Relaxed surfaces of Y2Zr2O7 (Fd-3m)

Miller indices refer to the conventional cell with roughly a = 10.6 Å. A slab's termination, or an adsorbate's site, needn't be the most stable one. Unless it was free, the lattice is the bulk crystal's, which may come from another functional.

A (331) slab (70 O, 20 Y and 20 Zr atoms), relaxed in r2SCAN with the first 43 atoms held:
110
Lattice="7.4196 0 0 3.7098 16.1707 0 0 0 27.7699" pbc="T T F"
Zr 3.71 5.107 11.646
Zr 7.42 5.107 11.646
Zr 5.565 13.192 11.646
Y 9.275 13.192 11.646
O 1.855 4.187 11.863
O 3.969 11.975 12.199
O 7.161 11.975 12.199
O 1.855 1.277 12.549
O 5.565 1.633 12.464
Y 0 0 12.849
Y 3.71 0 12.849
Zr 1.855 8.085 12.849
Y 5.565 8.085 12.849
O 3.451 9.421 12.801
O 7.679 9.421 12.801
O 3.451 6.749 12.898
O 7.679 6.749 12.898
O 5.565 14.537 13.234
O 9.275 14.894 13.15
O 3.969 4.196 13.5
O 7.161 4.196 13.5
O 9.275 11.984 13.836
Y 1.855 2.979 14.053
Zr 5.565 2.979 14.053
Zr 3.71 11.064 14.053
Zr 7.42 11.064 14.053
O 5.565 10.144 14.27
O 3.969 1.762 14.606
O 7.161 1.762 14.606
O 1.855 7.591 14.872
O 5.565 7.234 14.956
O 3.969 15.379 15.208
O 7.161 15.379 15.208
Y 3.71 5.958 15.257
Y 7.42 5.958 15.257
O 3.969 12.707 15.305
O 7.161 12.707 15.305
Zr 5.565 14.043 15.257
Y 9.275 14.043 15.257
O 5.565 4.324 15.642
O 1.855 4.681 15.558
O 3.451 10.154 15.907
O 7.679 10.154 15.907
O 1.857 5.966 7.641
O 5.567 5.694 8.017
O 5.563 2.821 8.236
Y 3.631 4.639 8.28
Y 7.504 4.642 8.28
O 1.856 3.268 8.507
O 5.565 15.2 8.491
O 9.275 14.994 8.656
O 3.628 8.63 8.837
O 7.506 8.625 8.838
Zr 1.857 7.526 9.003
Y 5.563 7.441 9.303
Zr 3.736 15.32 9.262
Zr 7.395 15.322 9.26
O 3.3 6.117 9.912
O 7.839 6.115 9.915
Zr 5.565 2.223 10.026
O 3.763 0.874 10.125
O 7.367 0.874 10.123
O 5.55 11.976 10.074
O 9.276 11.528 10.305
Y 1.855 2.413 10.421
O 4.022 3.501 10.398
O 7.108 3.5 10.399
Y 3.674 10.213 10.491
Y 7.474 10.195 10.501
O 9.275 8.618 10.86
O 5.567 9.038 10.924
O 3.796 14.471 11.042
O 7.332 14.468 11.037
O 5.565 6.025 11.445
O 1.835 1.803 16.254
Y 5.57 9.032 16.346
Zr 9.249 8.915 16.448
Zr 3.717 0.846 16.524
Zr 7.412 0.821 16.548
O 9.257 16.017 16.785
O 3.573 7.686 16.873
O 7.536 7.764 17.049
O 9.285 13.101 17.276
O 5.586 13.385 17.295
Y 1.829 3.651 17.43
O 3.587 5.137 17.536
Y 3.764 11.93 17.506
O 4.126 2.582 17.648
O 7.041 2.57 17.639
Zr 5.588 3.979 17.664
O 7.576 5.162 17.653
Y 7.468 11.899 17.943
O 5.535 10.668 18.025
O 6.719 16.059 18.124
O 9.422 10.171 18.156
O 4.006 15.902 18.288
Zr 3.821 6.777 18.616
O 5.445 8.026 18.602
Y 9.441 14.705 18.688
Zr 7.179 6.848 18.823
Zr 5.561 14.568 18.85
O 5.525 5.525 19.189
O 1.952 7.295 19.204
O 3.792 13.449 19.289
O 7.398 13.717 19.315
Zr 9.074 9.372 19.971
Y 5.667 9.693 20.014
O 7.612 10.796 19.985
O 7.323 8.2 20.413
O 3.517 9.488 20.626

A (211) slab (70 O, 20 Y and 20 Zr atoms), relaxed in r2SCAN with the first 38 atoms held:
110
Lattice="7.4196 0 0 0 18.1743 0 0 0 26.0093" pbc="T T F"
O 1.855 11.147 11.162
O 1.855 15.691 11.162
O 3.969 3.575 11.784
O 7.161 3.575 11.784
O 3.969 17.205 11.784
O 7.161 17.205 11.784
Y 0 6.058 11.934
Y 3.71 6.058 11.934
Zr 0 15.145 11.934
Zr 3.71 15.145 11.934
O 0.259 8.541 12.083
O 3.451 8.541 12.083
O 0.259 13.085 12.083
O 3.451 13.085 12.083
O 5.565 0.969 12.705
O 5.565 14.6 12.705
O 1.855 0.757 13.005
Y 1.855 3.029 13.005
Zr 5.565 3.029 13.005
O 1.855 5.301 13.005
Zr 1.855 12.116 13.005
Y 5.565 12.116 13.005
O 5.565 5.089 13.304
O 5.565 9.633 13.304
O 0.259 11.147 13.926
O 3.451 11.147 13.926
O 0.259 15.691 13.926
O 3.451 15.691 13.926
Y 0 0 14.076
Y 3.71 0 14.076
Zr 0 9.087 14.076
Zr 3.71 9.087 14.076
O 3.969 2.483 14.225
O 7.161 2.483 14.225
O 3.969 7.027 14.225
O 7.161 7.027 14.225
O 1.855 8.541 14.847
O 1.855 13.085 14.847
O 0.908 7.326 7.51
O 0.169 2.104 7.633
O 3.717 6.209 7.563
O 6.289 16.204 7.552
Y 7.392 0.065 7.846
Zr 7.247 8.803 7.751
O 2.129 3.767 8.5
O 5.642 12.72 8.46
Zr 2.121 5.825 8.596
Zr 5.67 14.693 8.606
O 5.802 8.14 8.698
O 1.67 17.262 8.709
Y 5.414 5.803 8.893
O 1.96 12.964 8.939
O 5.479 3.489 9.113
Y 1.88 15.169 9.075
O 0.517 9.9 9.222
Zr 0.169 3.089 9.366
O 0.119 5.197 9.414
O 3.605 9.756 9.708
O 7.054 0.803 9.83
Zr 3.594 3.101 9.804
O 4.068 14.956 9.771
Y 3.705 11.918 9.872
Y 0.127 12.118 9.929
O 7.195 14.589 9.858
O 4.004 1.025 9.965
O 3.584 5.253 9.959
O 1.839 7.076 10.378
O 1.764 2.321 10.643
Zr 1.958 9.032 10.682
Y 1.9 0.144 10.791
Y 5.442 9.014 10.917
O 5.659 11.319 10.944
Zr 5.512 0.143 10.98
O 5.565 6.816 11.017
Zr 5.512 5.915 15.03
O 5.565 17.416 14.992
O 5.659 12.914 15.065
Y 5.442 15.219 15.092
Y 1.9 5.914 15.219
Zr 1.958 15.2 15.327
O 1.764 3.737 15.366
O 1.839 17.156 15.631
O 4.004 5.033 16.045
O 3.584 0.805 16.05
Y 0.127 12.114 16.081
Y 3.705 12.315 16.137
Zr 3.594 2.957 16.205
O 7.054 5.255 16.179
O 4.068 9.276 16.239
O 7.195 9.643 16.151
O 3.605 14.476 16.301
O 0.119 0.861 16.595
Zr 0.169 2.969 16.643
O 0.517 14.332 16.787
O 5.479 2.569 16.896
Y 1.88 9.063 16.935
Y 5.414 0.255 17.116
O 1.96 11.268 17.07
O 1.67 6.97 17.301
O 5.802 16.092 17.312
Zr 2.121 0.233 17.413
Zr 5.67 9.54 17.404
O 2.129 2.291 17.51
O 5.642 11.513 17.549
Y 7.392 5.993 18.163
Zr 7.247 15.429 18.259
O 0.169 3.954 18.376
O 3.717 18.023 18.446
O 6.289 8.028 18.457
O 0.908 16.907 18.499

A (331) slab (70 O, 20 Y and 20 Zr atoms), relaxed in r2SCAN with the first 43 atoms held:
110
Lattice="7.4196 0 0 3.7098 16.1707 0 0 0 27.2522" pbc="T T F"
Zr 3.71 0.851 11.562
Zr 7.42 0.851 11.562
Y 5.565 8.936 11.562
Zr 9.275 8.936 11.562
O 9.275 16.102 11.779
O 3.451 7.719 12.115
O 7.679 7.719 12.115
O 5.565 13.548 12.38
O 9.275 13.192 12.464
O 3.969 5.166 12.717
O 7.161 5.166 12.717
O 3.969 2.494 12.814
O 7.161 2.494 12.814
Y 1.855 3.83 12.765
Zr 5.565 3.83 12.765
Y 3.71 11.915 12.765
Y 7.42 11.915 12.765
O 5.565 10.639 13.066
O 9.275 10.282 13.15
O 3.969 16.111 13.416
O 7.161 16.111 13.416
O 5.565 7.729 13.752
Zr 3.71 6.809 13.969
Zr 7.42 6.809 13.969
Zr 5.565 14.894 13.969
Y 9.275 14.894 13.969
O 1.855 5.889 14.186
O 3.969 13.677 14.522
O 7.161 13.677 14.522
O 5.565 3.335 14.788
O 1.855 2.979 14.872
O 3.451 11.124 15.124
O 7.679 11.124 15.124
Y 3.71 1.702 15.173
Y 7.42 1.702 15.173
O 3.451 8.451 15.221
O 7.679 8.451 15.221
Y 5.565 9.788 15.173
Zr 9.275 9.788 15.173
O 5.565 0.426 15.474
O 1.855 0.069 15.558
O 3.969 5.898 15.823
O 7.161 5.898 15.823
O 1.855 1.222 7.861
O 3.566 6.847 7.931
O 7.564 6.847 7.931
Y 5.565 7.922 7.942
Zr 1.855 7.922 8.017
O 3.565 9.452 7.959
O 7.564 9.452 7.959
O 5.565 14.566 8.325
O 9.275 15.212 8.4
Y 3.893 16.036 8.382
Y 7.237 16.036 8.382
O 9.275 11.902 8.649
O 3.814 4.12 8.71
O 7.316 4.12 8.71
O 5.565 11.701 8.815
Zr 3.641 11.12 9.09
Zr 7.488 11.12 9.09
Y 1.855 2.968 9.173
Zr 5.565 3.22 9.166
O 4.18 1.643 9.656
O 6.949 1.643 9.656
O 1.855 7.567 9.927
O 5.565 7.362 9.974
Y 3.688 5.886 10.208
Y 7.442 5.886 10.208
Zr 5.565 13.73 10.23
Y 9.275 14.106 10.423
O 4.108 15.317 10.437
O 7.021 15.317 10.437
O 3.735 12.717 10.497
O 7.394 12.717 10.497
O 5.565 4.457 10.69
O 1.855 4.75 10.694
O 3.58 10.066 10.827
O 7.55 10.066 10.827
O 1.855 1.816 11.222
O 9.275 13.715 16.187
Y 1.855 4.747 16.471
Zr 3.708 12.726 16.506
Zr 7.422 12.726 16.506
Zr 5.565 4.788 16.572
O 5.565 11.793 16.691
O 3.888 3.477 16.976
O 7.242 3.477 16.976
O 5.565 8.935 17.133
O 9.275 9.217 17.162
O 3.765 0.885 17.388
O 7.364 0.885 17.388
Y 9.275 15.576 17.353
Y 3.717 7.619 17.517
Y 7.413 7.619 17.517
O 4.066 14.478 17.584
O 7.063 14.478 17.584
Zr 5.565 15.849 17.585
O 1.855 6.501 17.703
O 5.565 6.196 17.987
O 3.26 11.689 18.162
O 7.87 11.689 18.162
Zr 3.569 2.422 18.643
Zr 7.56 2.422 18.643
Y 5.565 10.435 18.602
O 1.855 3.588 18.68
Zr 9.275 10.247 18.794
O 1.855 1.078 19.137
O 3.661 9.26 19.2
O 7.469 9.26 19.2
O 5.565 2.434 19.274

A (110) slab (42 O, 12 Y and 12 Zr atoms), relaxed in r2SCAN with the first 22 atoms held:
66
Lattice="7.4196 0 0 0 10.4929 0 0 0 24.8336" pbc="T T F"
Y 0 0 11.36
Y 3.71 0 11.36
O 1.855 1.312 11.36
O 5.565 1.678 11.36
O 1.855 4.301 11.36
Zr 0 5.246 11.36
Zr 3.71 5.246 11.36
O 5.565 6.192 11.36
O 1.855 8.815 11.36
O 5.565 9.181 11.36
O 3.969 3.935 12.956
O 7.161 3.935 12.956
O 0.259 6.558 12.956
O 3.451 6.558 12.956
Y 1.855 2.623 13.215
Zr 5.565 2.623 13.215
Zr 1.855 7.87 13.215
Y 5.565 7.87 13.215
O 3.969 1.312 13.474
O 7.161 1.312 13.474
O 0.259 9.181 13.474
O 3.451 9.181 13.474
O 1.855 0.037 6.884
O 5.565 10.456 6.884
Zr 0 0 7.639
Zr 3.71 0 7.639
O 5.565 3.675 7.592
O 1.855 6.817 7.592
O 1.855 3.999 7.841
O 5.565 6.494 7.841
Y 0 5.246 7.897
Y 3.71 5.246 7.897
O 3.778 1.379 9.008
O 7.351 1.379 9.008
O 0.068 9.114 9.008
O 3.641 9.114 9.008
Zr 5.565 2.668 9.304
Zr 1.855 7.825 9.304
Y 1.855 2.814 9.651
Y 5.565 7.678 9.651
O 4.013 3.921 9.765
O 7.117 3.921 9.765
O 0.303 6.572 9.765
O 3.407 6.572 9.765
O 1.855 3.929 14.993
O 5.565 6.563 14.993
O 1.855 1.04 15.096
O 5.565 3.688 15.089
O 1.855 6.805 15.089
O 5.565 9.453 15.096
Zr 0 0 15.209
Zr 3.71 0 15.209
Y 0 5.246 15.325
Y 3.71 5.246 15.325
O 4.19 1.34 16.589
O 6.939 1.34 16.589
O 0.48 9.153 16.589
O 3.229 9.153 16.589
Y 1.855 2.626 16.714
Y 5.565 7.867 16.714
Zr 5.565 2.858 16.881
Zr 1.855 7.635 16.881
O 3.738 3.832 17.108
O 7.391 3.832 17.108
O 0.028 6.661 17.108
O 3.681 6.661 17.108

A (111) slab (56 O, 16 Y and 16 Zr atoms), relaxed in r2SCAN with the first 38 atoms held:
88
Lattice="7.4196 0 0 0 12.8512 0 0 0 27.4162" pbc="T T F"
Y 1.855 1.071 11.648
Zr 5.565 1.071 11.648
Zr 0 4.284 11.648
Zr 3.71 4.284 11.648
Zr 1.855 7.497 11.648
Y 5.565 7.497 11.648
Zr 0 10.709 11.648
Zr 3.71 10.709 11.648
O 1.855 3.512 12.194
O 0.259 6.276 12.194
O 3.451 6.276 12.194
O 5.565 9.938 12.194
O 3.969 12.702 12.194
O 7.161 12.702 12.194
O 5.565 1.37 13.708
O 3.969 4.134 13.708
O 7.161 4.134 13.708
O 1.855 7.796 13.708
O 0.259 10.56 13.708
O 3.451 10.56 13.708
O 1.855 1.071 13.92
O 5.565 7.497 13.92
Y 0 0 14.677
Y 3.71 0 14.677
Y 1.855 3.213 14.677
Zr 5.565 3.213 14.677
Y 0 6.426 14.677
Y 3.71 6.426 14.677
Zr 1.855 9.638 14.677
Y 5.565 9.638 14.677
O 1.855 5.355 15.434
O 5.565 11.78 15.434
O 3.969 2.291 15.646
O 7.161 2.291 15.646
O 5.565 5.055 15.646
O 0.259 8.717 15.646
O 3.451 8.717 15.646
O 1.855 11.481 15.646
O 5.522 9.753 7.671
O 3.827 12.719 7.674
O 3.675 6.385 7.94
O 5.586 3.137 7.975
O 1.93 9.726 8.033
Zr 5.372 11.605 8.387
Y 3.717 8.486 8.639
Y 3.937 1.916 8.742
Y 5.366 5.232 8.743
Zr 2.03 5.475 8.846
Y 7.41 8.87 8.778
Y 2.061 11.708 8.807
Y 7.325 2.291 8.904
O 1.777 1.119 9.292
O 5.745 0.681 9.446
O 3.414 4.111 9.364
O 0.325 4.44 9.404
O 1.568 7.323 9.369
O 5.74 7.448 9.417
O 7.175 11.077 9.422
O 4.049 10.921 9.618
O 3.988 2.223 11.031
O 5.543 4.968 10.985
O 3.441 8.705 10.969
O 7.132 2.32 11.078
O 0.296 8.807 11.067
O 1.874 11.485 11.054
O 1.855 3.127 16.942
O 3.795 6.459 16.935
O 7.334 6.459 16.933
O 5.564 9.525 16.938
O 0.138 0.076 17.032
O 3.572 0.076 17.031
Y 1.854 5.361 17.569
Y 5.566 11.791 17.583
Zr 0.048 2.14 17.683
Zr 3.663 2.14 17.683
Zr 5.565 5.479 17.689
Zr 3.821 8.469 17.682
Zr 7.309 8.47 17.683
Zr 1.855 11.701 17.762
O 5.565 1.505 18.201
O 4.065 4.112 18.212
O 7.065 4.113 18.212
O 1.854 7.852 18.193
O 0.306 10.427 18.226
O 3.402 10.426 18.227
O 5.565 7.47 18.565
O 1.855 1.536 18.784
O 1.856 0.193 19.342

A (111) slab (112 O, 32 Y and 32 Zr atoms), relaxed in r2SCAN with the first 76 atoms held:
176
Lattice="14.8392 0 0 -7.4196 12.8512 0 0 0 27.4162" pbc="T T F"
Zr 1.855 1.071 11.648
Y 5.565 1.071 11.648
Zr 9.275 1.071 11.648
Y 12.984 1.071 11.648
Zr 0 4.284 11.648
Zr 3.71 4.284 11.648
Zr 7.42 4.284 11.648
Zr 11.129 4.284 11.648
Zr -1.855 7.497 11.648
Y 1.855 7.497 11.648
Zr 5.565 7.497 11.648
Y 9.275 7.497 11.648
Zr -3.71 10.709 11.648
Zr 0 10.709 11.648
Zr 3.71 10.709 11.648
Zr 7.42 10.709 11.648
O -1.855 3.512 12.194
O 5.565 3.512 12.194
O -3.451 6.276 12.194
O -0.259 6.276 12.194
O 3.969 6.276 12.194
O 7.161 6.276 12.194
O -5.565 9.938 12.194
O 1.855 9.938 12.194
O -7.161 12.702 12.194
O -3.969 12.702 12.194
O 0.259 12.702 12.194
O 3.451 12.702 12.194
O 1.855 1.37 13.708
O 9.275 1.37 13.708
O 0.259 4.134 13.708
O 3.451 4.134 13.708
O 7.679 4.134 13.708
O 10.87 4.134 13.708
O -1.855 7.796 13.708
O 5.565 7.796 13.708
O -3.451 10.56 13.708
O -0.259 10.56 13.708
O 3.969 10.56 13.708
O 7.161 10.56 13.708
O 5.565 1.071 13.92
O 12.984 1.071 13.92
O 1.855 7.497 13.92
O 9.275 7.497 13.92
Y 0 0 14.677
Y 3.71 0 14.677
Y 7.42 0 14.677
Y 11.129 0 14.677
Y -1.855 3.213 14.677
Zr 1.855 3.213 14.677
Y 5.565 3.213 14.677
Zr 9.275 3.213 14.677
Y -3.71 6.426 14.677
Y 0 6.426 14.677
Y 3.71 6.426 14.677
Y 7.42 6.426 14.677
Y -5.565 9.638 14.677
Zr -1.855 9.638 14.677
Y 1.855 9.638 14.677
Zr 5.565 9.638 14.677
O -1.855 5.355 15.434
O 5.565 5.355 15.434
O -5.565 11.78 15.434
O 1.855 11.78 15.434
O 0.259 2.291 15.646
O 3.451 2.291 15.646
O 7.679 2.291 15.646
O 10.87 2.291 15.646
O 1.855 5.055 15.646
O 9.275 5.055 15.646
O -3.451 8.717 15.646
O -0.259 8.717 15.646
O 3.969 8.717 15.646
O 7.161 8.717 15.646
O -1.855 11.481 15.646
O 5.565 11.481 15.646
O -1.855 3.324 7.702
O -3.614 6.37 7.702
O -0.096 6.37 7.702
O 3.826 6.397 7.739
O 7.304 6.397 7.739
O -5.598 9.753 7.739
O 1.888 9.753 7.739
O -7.337 12.765 7.739
O 3.627 12.765 7.739
O 1.832 3.226 8.087
O 9.298 3.226 8.087
O -1.855 9.612 8.087
O 5.565 9.638 8.133
Zr -1.855 5.355 8.34
Zr 5.565 5.657 8.46
Zr -5.826 11.629 8.46
Zr 2.116 11.629 8.46
Y -0.101 2.233 8.64
Y 11.23 2.233 8.64
Y 1.726 5.396 8.64
Y 9.403 5.396 8.64
Y -3.682 8.435 8.64
Y -0.028 8.435 8.64
Y 3.688 8.555 8.648
Y 7.442 8.555 8.648
Y 5.565 11.806 8.648
Y 3.509 2.258 8.975
Y 7.621 2.258 8.975
Y -1.855 11.548 8.975
O 5.565 1.071 9.151
O 2.075 0.644 9.545
O 9.055 0.644 9.545
O 12.984 1.094 9.511
O 4.189 4.307 9.545
O 6.94 4.307 9.545
O 1.835 7.485 9.511
O 9.294 7.485 9.511
O -3.969 11.113 9.545
O 0.26 11.113 9.545
O -0.354 4.488 9.618
O 11.483 4.488 9.618
O -1.855 7.088 9.618
O 5.565 7.184 9.625
O 3.439 10.866 9.625
O 7.69 10.866 9.625
O 0.336 2.302 11.058
O 10.793 2.302 11.058
O 1.884 4.983 11.058
O 9.245 4.983 11.058
O 3.984 8.726 11.112
O 7.146 8.726 11.112
O -3.403 8.778 11.058
O -0.307 8.778 11.058
O 5.565 11.464 11.112
O 3.475 2.278 11.176
O 7.655 2.278 11.176
O -1.855 11.509 11.176
O 11.212 0.042 16.974
O 14.757 0.042 16.974
O 12.984 3.139 16.966
O 0.064 6.462 16.966
O 3.632 6.476 16.974
O 7.497 6.476 16.974
O 11.066 6.462 16.966
O 1.86 9.546 16.974
O 9.269 9.546 16.974
O 4.017 0.177 17.387
O 7.113 0.177 17.387
O 5.565 2.859 17.387
Zr 3.572 2.221 17.642
Zr 7.557 2.221 17.642
Y -1.855 5.355 17.558
Y 5.565 5.483 17.602
Zr -1.855 11.621 17.642
Y -5.676 11.716 17.602
Y 1.966 11.716 17.602
Zr -0.142 2.105 17.673
Zr 11.271 2.105 17.673
Zr 1.816 5.495 17.673
Zr 9.314 5.495 17.673
Zr -3.812 8.463 17.673
Zr 0.102 8.463 17.673
Zr 3.604 8.506 17.662
Zr 7.526 8.506 17.662
Zr 5.565 11.903 17.662
O 0.338 4.089 18.215
O 10.792 4.089 18.215
O -1.855 7.887 18.215
O 5.565 7.859 18.219
O 4.024 10.528 18.219
O 7.106 10.528 18.219
O 1.774 1.481 18.252
O 9.356 1.481 18.252
O 3.314 4.149 18.252
O 7.815 4.149 18.252
O -3.395 10.434 18.252
O -0.314 10.434 18.252
O 12.984 1.079 18.555
O 1.848 7.492 18.555
O 9.282 7.492 18.555
